Relaxed surfaces of ScIn2O2 (R-3m)

Miller indices refer to the conventional cell with roughly a = 3.2 Å, c = 29.0 Å. A slab's termination, or an adsorbate's site, needn't be the most stable one. Unless it was free, the lattice is the bulk crystal's, which may come from another functional.

A (0001) slab (4 In, 4 O and 2 Sc atoms), relaxed in r2SCAN:
10
Lattice="3.1962 0 0 -1.5981 2.768 0 0 0 31.1183" pbc="T T F"
In 0 0 7.442
O 0 0 9.675
Sc 1.598 0.923 10.721
O 0 1.845 11.767
In 0 1.845 13.995
In 0 1.845 17.123
O 0 1.845 19.351
Sc 0 0 20.397
O 1.598 0.923 21.443
In 1.598 0.923 23.676

A (0001) slab with In2 beyond the crystal's formula (4 In, 2 O and 1 Sc atoms), relaxed in r2SCAN:
7
Lattice="3.1962 0 0 -1.5981 2.768 0 0 0 27.7031" pbc="T T F"
In 0 0 7.346
In 0 0 10.56
O 0 0 12.802
Sc 1.598 0.923 13.852
O 0 1.845 14.901
In 0 1.845 17.143
In 0 1.845 20.357
